Relaxed structures from a DFT study of one Pt atom on free-standing monolayer 1H-MoS2 with O in place of one S of the upper face

They can include metastable forms and reference structures, such as a clean host or a free molecule. Learned potentials proposed many of the starting structures, and made any amorphous part.

A slab (Mo27OPtS53), relaxed in r2SCAN+rVV10:
82
Lattice="14.2758 8.2421 0 -14.2758 8.2421 0 0 0 17" pbc="T T F"
S 0.002 0.013 5.862
S -1.596 2.742 6.022
S 1.597 2.744 6.021
S -9.511 5.491 6.049
S 0 5.499 6.049
S 9.5 5.488 6.036
S -11.104 8.255 6.021
S 11.104 8.267 6.01
S 0.009 10.976 6.045
S -1.576 13.732 6.025
S 1.583 13.729 6.013
S 4.763 2.75 6.057
S -4.765 2.754 6.055
S -6.346 5.496 6.068
S -3.175 5.491 6.063
S 3.174 5.491 6.064
S 6.339 5.494 6.066
S -7.935 8.245 6.063
S -4.763 8.238 6.071
S -1.588 8.24 6.065
S 1.591 8.238 6.067
S 4.758 8.242 6.073
S 7.932 8.245 6.061
S -6.347 10.987 6.067
S -3.18 10.98 6.051
S 3.168 10.99 6.065
S 6.342 10.988 6.068
Mo -1.52 0.877 7.524
Mo 1.52 0.882 7.524
Mo 0.016 14.74 7.514
Mo -3.166 3.647 7.606
Mo 0 3.644 7.581
Mo 3.165 3.646 7.607
Mo -6.346 3.663 7.622
Mo 6.342 3.662 7.622
Mo -7.94 6.413 7.618
Mo -4.758 6.405 7.625
Mo -1.585 6.402 7.616
Mo 1.584 6.401 7.618
Mo 4.756 6.407 7.625
Mo 7.936 6.41 7.612
Mo 11.101 6.43 7.562
Mo -9.536 9.16 7.607
Mo -6.351 9.157 7.625
Mo -3.175 9.16 7.62
Mo 0.003 9.158 7.618
Mo 3.17 9.161 7.626
Mo 6.349 9.158 7.624
Mo 9.538 9.163 7.601
Mo -4.752 11.911 7.613
Mo -1.577 11.896 7.588
Mo 1.572 11.922 7.606
Mo 4.752 11.911 7.618
Mo 3.156 14.66 7.578
O 0.005 0.003 8.595
S -1.554 2.676 9.13
S 1.553 2.68 9.13
S -11.181 8.247 9.128
S 11.177 8.243 9.126
S -1.547 13.794 9.083
S 1.539 13.806 9.128
S -4.745 2.739 9.169
S 4.745 2.739 9.171
S -9.546 5.51 9.161
S -6.352 5.495 9.178
S -3.164 5.474 9.173
S -0.001 5.463 9.161
S 3.164 5.474 9.174
S 6.351 5.495 9.176
S 9.546 5.514 9.154
S -7.955 8.245 9.174
S -4.76 8.242 9.18
S -1.585 8.238 9.174
S 1.583 8.236 9.177
S 4.759 8.243 9.181
S 7.955 8.244 9.168
S -6.339 10.995 9.176
S -3.156 11.006 9.166
S -0.006 11.004 9.165
S 3.155 11.009 9.173
S 6.34 10.993 9.178
Pt -1.544 13.815 11.138

A slab (Mo27OPtS53), relaxed in r2SCAN+rVV10:
82
Lattice="14.2758 8.2421 0 -14.2758 8.2421 0 0 0 17" pbc="T T F"
S 0.002 0.001 6.258
S -4.753 2.749 6.421
S -1.588 2.733 6.392
S 1.603 2.742 6.376
S 4.775 2.757 6.408
S -9.506 5.497 6.396
S -6.334 5.502 6.414
S -3.165 5.492 6.416
S 0.006 5.504 6.396
S 3.183 5.496 6.41
S 6.36 5.504 6.433
S 1.597 8.249 6.414
S 4.772 8.25 6.427
S 7.948 8.246 6.445
S -11.1 8.261 6.376
S -7.925 8.252 6.41
S -4.746 8.251 6.427
S -1.583 8.251 6.422
S -6.33 10.999 6.433
S -3.161 11.003 6.445
S 0.003 10.995 6.421
S 3.173 10.998 6.416
S 6.353 10.989 6.422
S 1.572 13.743 6.392
S 9.545 5.511 6.489
S 11.117 8.231 6.463
S -1.59 13.755 6.463
Mo -1.492 0.897 7.926
Mo 1.536 0.887 7.893
Mo 0.012 3.656 7.935
Mo -11.104 6.426 7.935
Mo 0.03 14.744 7.926
Mo -6.338 3.674 7.975
Mo -3.157 3.656 7.97
Mo 3.173 3.652 7.956
Mo 6.347 3.665 7.983
Mo -7.93 6.418 7.962
Mo -4.749 6.412 7.975
Mo -1.575 6.408 7.967
Mo 1.593 6.408 7.962
Mo 4.758 6.411 7.978
Mo 7.925 6.422 8.01
Mo 11.125 6.424 8.029
Mo -9.527 9.165 7.956
Mo -6.345 9.158 7.978
Mo -3.161 9.163 7.991
Mo 0.013 9.159 7.975
Mo 3.178 9.167 7.975
Mo 6.354 9.166 7.991
Mo 9.529 9.183 7.996
Mo -4.753 11.895 8.01
Mo -1.558 11.904 7.996
Mo 1.587 11.923 7.97
Mo 4.761 11.917 7.967
O 0.032 0.019 8.992
S -1.532 2.72 9.502
S 1.567 2.694 9.487
S 4.747 2.741 9.523
S -4.749 2.776 9.539
S -9.528 5.515 9.51
S -6.346 5.508 9.526
S -3.155 5.488 9.527
S 0.012 5.476 9.51
S 3.165 5.479 9.521
S 6.324 5.495 9.546
S -7.949 8.244 9.521
S -4.755 8.24 9.536
S -1.57 8.234 9.533
S 1.597 8.236 9.527
S 4.758 8.247 9.536
S -11.159 8.254 9.487
S -6.356 10.972 9.546
S 0.029 10.984 9.539
S 3.174 11.009 9.527
S 6.345 11.008 9.533
S 1.589 13.799 9.502
S 9.414 5.436 9.638
S 7.946 8.26 9.555
S 11.184 8.397 9.595
S -3.15 10.995 9.555
S -1.412 13.73 9.595
Pt 11.131 6.427 10.742

A slab (Mo27OPtS53), relaxed in r2SCAN+rVV10:
82
Lattice="14.2758 8.2421 0 -14.2758 8.2421 0 0 0 17" pbc="T T F"
S -0.001 16.469 6.259
S -6.34 5.476 6.424
S -3.167 5.466 6.447
S 3.165 5.466 6.447
S 6.338 5.476 6.424
S -11.115 8.238 6.392
S -7.938 8.225 6.417
S -4.758 8.215 6.429
S -1.587 8.212 6.434
S 1.585 8.212 6.434
S 4.756 8.215 6.429
S 7.936 8.225 6.417
S 11.113 8.238 6.392
S -9.521 10.972 6.423
S -6.346 10.965 6.416
S -3.168 10.967 6.411
S -0.001 10.958 6.409
S 3.166 10.967 6.411
S 6.344 10.965 6.416
S 9.518 10.972 6.423
S -4.764 13.714 6.397
S -1.574 13.712 6.377
S 1.571 13.712 6.377
S 4.762 13.714 6.397
S -1.571 2.729 6.465
S 1.568 2.729 6.465
S -0.001 5.45 6.49
Mo -12.754 9.073 7.927
Mo 12.752 9.073 7.927
Mo -3.161 14.633 7.935
Mo 3.159 14.633 7.935
Mo -0.001 14.698 7.894
Mo -3.189 3.628 7.998
Mo -0.001 3.625 8.031
Mo 3.186 3.628 7.998
Mo -7.94 6.39 7.968
Mo -4.761 6.386 7.993
Mo -1.599 6.398 8.012
Mo 1.597 6.398 8.012
Mo 4.759 6.386 7.993
Mo 7.938 6.39 7.969
Mo -9.532 9.136 7.971
Mo -6.35 9.136 7.977
Mo -3.174 9.146 7.98
Mo -0.001 9.142 7.985
Mo 3.171 9.146 7.98
Mo 6.348 9.136 7.977
Mo 9.53 9.136 7.971
Mo -7.926 11.882 7.976
Mo -4.753 11.889 7.963
Mo -1.577 11.898 7.957
Mo 1.575 11.898 7.957
Mo 4.751 11.889 7.963
Mo 7.924 11.882 7.976
O -0.001 16.435 8.992
S -6.361 5.473 9.534
S 6.359 5.473 9.534
S -11.156 8.196 9.503
S -7.947 8.218 9.528
S -4.764 8.228 9.538
S -1.597 8.248 9.549
S 1.595 8.248 9.549
S 4.762 8.228 9.538
S 7.945 8.218 9.528
S 11.154 8.196 9.503
S -9.498 10.954 9.54
S -6.335 10.972 9.528
S -3.163 10.992 9.523
S -0.001 10.991 9.524
S 3.161 10.992 9.523
S 6.332 10.972 9.528
S 9.496 10.954 9.54
S -4.737 13.723 9.511
S 4.735 13.723 9.511
S -1.55 13.768 9.488
S 1.547 13.768 9.488
S -1.681 2.586 9.597
S 1.679 2.586 9.597
S -3.181 5.46 9.556
S 3.179 5.46 9.556
S -0.001 5.6 9.638
Pt -0.001 3.614 10.741

A slab (Mo27OPtS53), relaxed in r2SCAN+rVV10:
82
Lattice="14.2758 8.2421 0 -14.2758 8.2421 0 0 0 17" pbc="T T F"
Pt -0.004 0.001 5.845
S -0.001 0 7.896
S -1.602 2.736 8.001
S 1.6 2.736 8.001
S -4.765 2.75 8.033
S 4.763 2.75 8.034
S -9.519 5.495 8.025
S -6.347 5.496 8.041
S -3.176 5.491 8.037
S -0.001 5.494 8.025
S 3.174 5.491 8.038
S 6.345 5.496 8.041
S 9.517 5.495 8.025
S -7.934 8.246 8.037
S -4.759 8.242 8.046
S -1.588 8.24 8.042
S 1.586 8.24 8.042
S 4.757 8.242 8.046
S 7.931 8.245 8.037
S -11.106 8.26 8.001
S 11.104 8.26 8.001
S -6.344 10.989 8.041
S -3.17 10.989 8.038
S -0.001 10.983 8.034
S 3.167 10.989 8.038
S 6.342 10.989 8.041
S -1.571 13.729 8.001
S 1.569 13.729 8.001
Mo -1.545 0.891 9.521
Mo 1.543 0.891 9.521
Mo -0.001 14.702 9.521
Mo -3.167 3.65 9.584
Mo -0.001 3.64 9.558
Mo 3.165 3.65 9.585
Mo -6.347 3.664 9.596
Mo 6.345 3.664 9.596
Mo -11.124 6.422 9.558
Mo -7.94 6.414 9.591
Mo -4.759 6.407 9.599
Mo -1.586 6.401 9.591
Mo 1.584 6.401 9.591
Mo 4.757 6.407 9.599
Mo 7.938 6.414 9.591
Mo 11.122 6.422 9.558
Mo -9.533 9.159 9.584
Mo -6.349 9.159 9.599
Mo -3.171 9.16 9.599
Mo -0.001 9.156 9.597
Mo 3.169 9.16 9.599
Mo 6.347 9.159 9.599
Mo 9.53 9.159 9.584
Mo -4.752 11.911 9.591
Mo -1.579 11.917 9.585
Mo 1.577 11.917 9.585
Mo 4.75 11.91 9.591
O -0.001 0 10.55
S -4.75 2.741 11.145
S -1.559 2.692 11.118
S 1.557 2.692 11.118
S 4.747 2.741 11.145
S -9.545 5.51 11.134
S -3.167 5.478 11.148
S -0.001 5.463 11.135
S 3.164 5.478 11.149
S 9.543 5.511 11.134
S -11.166 8.245 11.118
S -7.95 8.244 11.148
S 7.948 8.244 11.148
S 11.164 8.245 11.118
S -3.163 11.004 11.149
S -0.001 11.001 11.146
S 3.161 11.003 11.148
S -1.554 13.789 11.118
S 1.552 13.788 11.118
S -6.353 5.496 11.151
S 6.351 5.496 11.152
S -4.76 8.242 11.155
S -1.585 8.235 11.152
S 1.583 8.235 11.152
S 4.758 8.242 11.154
S -6.341 10.995 11.152
S 6.339 10.995 11.151

A slab (Mo27OPtS53), relaxed in r2SCAN+rVV10:
82
Lattice="14.2758 8.2421 0 -14.2758 8.2421 0 0 0 17" pbc="T T F"
Pt -1.618 0.945 6.268
S -14.134 8.171 7.296
S 1.621 2.753 7.538
S -1.587 2.894 7.458
S 10.986 8.186 7.458
S -1.565 13.72 7.538
S -4.771 2.765 7.575
S -9.502 5.497 7.595
S -6.342 5.511 7.612
S -3.179 5.526 7.594
S 0.019 5.537 7.577
S 3.186 5.505 7.605
S 6.345 5.499 7.612
S 4.759 8.249 7.621
S 7.91 8.248 7.594
S -11.069 8.257 7.555
S -7.92 8.251 7.613
S -4.755 8.254 7.621
S -1.581 8.255 7.612
S 1.599 8.255 7.616
S -9.496 10.998 7.599
S -6.341 10.988 7.616
S -3.166 10.989 7.605
S 0.013 10.983 7.599
S 3.179 10.992 7.613
S 6.342 10.995 7.612
S -4.777 13.715 7.577
S 1.6 13.715 7.555
Mo -1.51 0.882 8.974
Mo -12.733 9.128 9.037
Mo 0.013 14.721 9.038
Mo -3.172 3.667 9.117
Mo 0.024 3.667 9.086
Mo 3.177 3.654 9.139
Mo -11.111 6.426 9.119
Mo 9.524 9.171 9.117
Mo -1.567 11.922 9.139
Mo -3.155 14.646 9.086
Mo -6.341 3.671 9.156
Mo 6.352 3.669 9.169
Mo -7.933 6.42 9.166
Mo -4.753 6.418 9.17
Mo -1.577 6.412 9.153
Mo 1.595 6.415 9.161
Mo 4.764 6.413 9.172
Mo 7.943 6.418 9.153
Mo -9.523 9.167 9.152
Mo -6.343 9.164 9.178
Mo -3.163 9.168 9.173
Mo 0.008 9.165 9.169
Mo 3.177 9.169 9.178
Mo 6.35 9.165 9.17
Mo -4.749 11.912 9.161
Mo 1.585 11.921 9.152
Mo 4.758 11.918 9.166
O -0.012 0.018 10.062
S -1.541 2.655 10.588
S 1.553 2.683 10.646
S 11.215 8.265 10.588
S -1.538 13.813 10.646
S -4.732 2.742 10.689
S 4.748 2.748 10.713
S -9.542 5.52 10.708
S -6.343 5.497 10.722
S -3.155 5.473 10.706
S 0.007 5.462 10.692
S 3.17 5.475 10.715
S 6.362 5.504 10.722
S 9.558 5.521 10.692
S -4.75 8.249 10.732
S -1.577 8.239 10.722
S 1.59 8.243 10.728
S 4.767 8.247 10.732
S -11.18 8.258 10.665
S -7.948 8.251 10.724
S 7.968 8.254 10.706
S -6.334 11.002 10.728
S -3.148 11.017 10.715
S 0.003 11.014 10.713
S 3.166 11.016 10.724
S 6.352 11.002 10.722
S 1.543 13.811 10.665

A slab (Mo27OPtS53), relaxed in r2SCAN+rVV10:
82
Lattice="14.2758 8.2421 0 -14.2758 8.2421 0 0 0 17" pbc="T T F"
Pt -1.597 13.679 5.916
S 0.001 16.481 7.777
S -1.597 2.738 7.92
S 1.595 2.741 7.92
S -9.516 5.492 7.948
S -0.002 5.5 7.947
S -11.109 8.253 7.924
S 11.102 8.25 7.926
S 1.57 13.736 7.926
S 4.762 2.749 7.954
S -4.764 2.75 7.955
S -6.346 5.496 7.965
S -3.175 5.492 7.961
S 3.173 5.491 7.96
S 6.344 5.495 7.966
S 9.516 5.497 7.953
S -7.936 8.245 7.961
S -4.76 8.242 7.972
S -1.589 8.243 7.97
S 1.587 8.241 7.966
S 4.758 8.242 7.97
S 7.934 8.244 7.965
S -6.342 10.989 7.967
S -3.165 10.988 7.968
S -0.006 10.982 7.96
S 3.165 10.991 7.961
S 6.342 10.987 7.965
S -1.576 13.73 7.971
Mo -1.521 0.878 9.429
Mo 1.517 0.883 9.43
Mo 0.017 14.741 9.444
Mo -3.166 3.647 9.505
Mo -0.001 3.645 9.478
Mo 3.165 3.646 9.504
Mo -6.346 3.663 9.519
Mo 6.342 3.662 9.519
Mo -7.94 6.413 9.515
Mo -4.759 6.405 9.523
Mo -1.586 6.402 9.516
Mo 1.584 6.401 9.515
Mo 4.755 6.406 9.522
Mo 7.936 6.41 9.519
Mo 11.101 6.432 9.498
Mo -9.537 9.16 9.505
Mo -6.351 9.157 9.523
Mo -3.175 9.16 9.529
Mo 0.003 9.157 9.524
Mo 3.17 9.16 9.523
Mo 6.348 9.158 9.523
Mo 9.536 9.163 9.508
Mo -4.752 11.911 9.518
Mo -1.576 11.896 9.524
Mo 1.572 11.919 9.507
Mo 4.752 11.911 9.515
Mo 3.155 14.659 9.484
O 0.001 0.015 10.511
S -1.554 2.682 11.029
S 1.552 2.684 11.031
S -11.18 8.248 11.031
S 11.176 8.261 11.041
S -1.545 13.798 11.028
S 1.554 13.793 11.041
S -4.748 2.744 11.069
S 4.744 2.739 11.068
S -9.542 5.508 11.06
S -6.353 5.495 11.075
S -3.165 5.474 11.071
S -0.001 5.463 11.059
S 3.163 5.474 11.07
S 6.346 5.494 11.076
S 9.531 5.506 11.071
S -7.955 8.245 11.071
S -4.764 8.238 11.081
S -1.585 8.234 11.078
S 1.587 8.233 11.077
S 4.758 8.242 11.078
S 7.951 8.246 11.072
S -6.344 10.993 11.075
S -3.171 10.997 11.084
S 0.009 10.994 11.081
S 3.159 11.005 11.07
S 6.34 10.994 11.075

A slab (Mo27OPtS53), relaxed in r2SCAN+rVV10:
82
Lattice="14.2758 8.2421 0 -14.2758 8.2421 0 0 0 17" pbc="T T F"
Pt -0.001 1.906 6.212
S -0.001 16.408 7.381
S -1.66 2.769 7.545
S 1.658 2.769 7.545
S -0.001 5.516 7.616
S -11.091 8.245 7.59
S 11.089 8.245 7.59
S -4.763 13.729 7.648
S -1.576 13.706 7.62
S 1.574 13.706 7.62
S 4.761 13.729 7.648
S -6.354 5.5 7.672
S -3.196 5.506 7.659
S 3.194 5.506 7.658
S 6.352 5.5 7.672
S -7.931 8.245 7.662
S -4.765 8.246 7.677
S -1.592 8.244 7.666
S 1.59 8.244 7.666
S 4.763 8.246 7.677
S 7.928 8.245 7.662
S -9.488 11 7.652
S -6.337 10.989 7.673
S -3.171 10.982 7.668
S -0.001 10.973 7.661
S 3.169 10.982 7.668
S 6.335 10.989 7.673
S 9.486 11 7.652
Mo -0.001 3.651 9.121
Mo -12.752 9.114 9.066
Mo 12.75 9.114 9.066
Mo -0.001 14.693 9.127
Mo -3.2 3.663 9.202
Mo 3.197 3.663 9.201
Mo -7.947 6.416 9.219
Mo -4.767 6.414 9.23
Mo -1.589 6.399 9.204
Mo 1.586 6.399 9.204
Mo 4.764 6.414 9.229
Mo 7.945 6.416 9.219
Mo -9.538 9.163 9.195
Mo -6.352 9.161 9.231
Mo -3.173 9.157 9.231
Mo -0.001 9.15 9.223
Mo 3.171 9.157 9.23
Mo 6.35 9.161 9.231
Mo 9.536 9.163 9.195
Mo -7.921 11.907 9.226
Mo -4.749 11.91 9.223
Mo -1.578 11.907 9.212
Mo 1.576 11.907 9.212
Mo 4.746 11.91 9.223
Mo 7.919 11.907 9.226
Mo -3.152 14.66 9.168
Mo 3.15 14.66 9.168
O -0.001 16.481 10.128
S -1.551 2.677 10.665
S 1.549 2.677 10.665
S -0.001 5.435 10.727
S -11.207 8.259 10.697
S 11.204 8.259 10.697
S -1.547 13.791 10.73
S 1.545 13.791 10.73
S -9.557 5.517 10.76
S -6.36 5.499 10.782
S -3.169 5.478 10.771
S 3.167 5.478 10.771
S 6.358 5.499 10.782
S 9.555 5.517 10.76
S -7.966 8.249 10.772
S -4.764 8.244 10.789
S -1.585 8.222 10.776
S 1.582 8.222 10.776
S 4.762 8.244 10.788
S 7.964 8.249 10.772
S -9.524 10.982 10.768
S -6.337 10.996 10.785
S -3.16 11.001 10.781
S -0.001 10.993 10.775
S 3.157 11.001 10.781
S 6.334 10.996 10.785
S 9.522 10.982 10.769

A slab (Mo27OPtS53), relaxed in r2SCAN+rVV10:
82
Lattice="14.2758 8.2421 0 -14.2758 8.2421 0 0 0 17" pbc="T T F"
S -1.595 2.731 6.34
S 1.592 2.731 6.34
S -0.001 16.432 6.257
S -4.762 2.748 6.369
S 4.76 2.748 6.369
S -9.517 5.497 6.378
S -6.341 5.497 6.372
S -3.169 5.493 6.37
S -0.001 5.5 6.361
S 3.167 5.493 6.37
S 6.338 5.497 6.372
S 9.515 5.497 6.378
S -4.757 8.247 6.382
S 4.754 8.247 6.382
S -11.11 8.253 6.36
S -7.936 8.25 6.376
S -1.582 8.254 6.391
S 1.579 8.254 6.391
S 7.934 8.25 6.376
S 11.108 8.253 6.36
S -6.341 10.993 6.382
S -3.161 11.002 6.403
S -0.001 11.006 6.424
S 3.159 11.002 6.403
S 6.339 10.993 6.382
S -1.553 13.753 6.454
S 1.55 13.753 6.454
Mo -1.529 0.891 7.867
Mo 1.527 0.891 7.867
Mo -0.001 3.647 7.896
Mo -6.342 3.666 7.93
Mo -3.165 3.65 7.918
Mo 3.163 3.65 7.918
Mo 6.34 3.666 7.931
Mo -11.086 6.432 7.94
Mo -7.925 6.416 7.929
Mo -4.754 6.407 7.931
Mo -1.585 6.404 7.93
Mo 1.582 6.404 7.93
Mo 4.752 6.407 7.931
Mo 7.923 6.416 7.929
Mo 11.083 6.432 7.94
Mo -9.532 9.166 7.929
Mo -6.35 9.16 7.936
Mo -3.176 9.157 7.947
Mo 3.173 9.157 7.947
Mo 6.348 9.16 7.936
Mo 9.53 9.166 7.929
Mo -4.763 11.911 7.947
Mo 4.761 11.911 7.947
Mo -0.001 9.16 7.962
Mo -1.59 11.907 7.987
Mo 1.587 11.907 7.987
Mo -0.001 14.737 7.98
O -0.001 0.067 8.958
S -1.557 2.7 9.455
S 1.555 2.7 9.455
S -4.748 2.75 9.483
S 4.746 2.75 9.483
S -9.493 5.51 9.494
S -6.339 5.497 9.486
S -3.165 5.477 9.482
S -0.001 5.467 9.473
S 3.163 5.477 9.482
S 6.337 5.497 9.486
S 9.49 5.51 9.494
S -7.945 8.248 9.487
S -4.766 8.234 9.493
S -1.591 8.227 9.501
S 1.589 8.227 9.501
S 4.764 8.234 9.493
S 7.943 8.248 9.487
S -11.165 8.268 9.473
S 11.163 8.268 9.473
S -6.356 10.991 9.494
S -3.195 10.975 9.515
S -0.001 10.989 9.533
S 3.192 10.975 9.515
S 6.354 10.991 9.494
S -1.751 13.717 9.599
S 1.749 13.717 9.599
Pt -0.001 14.351 10.743
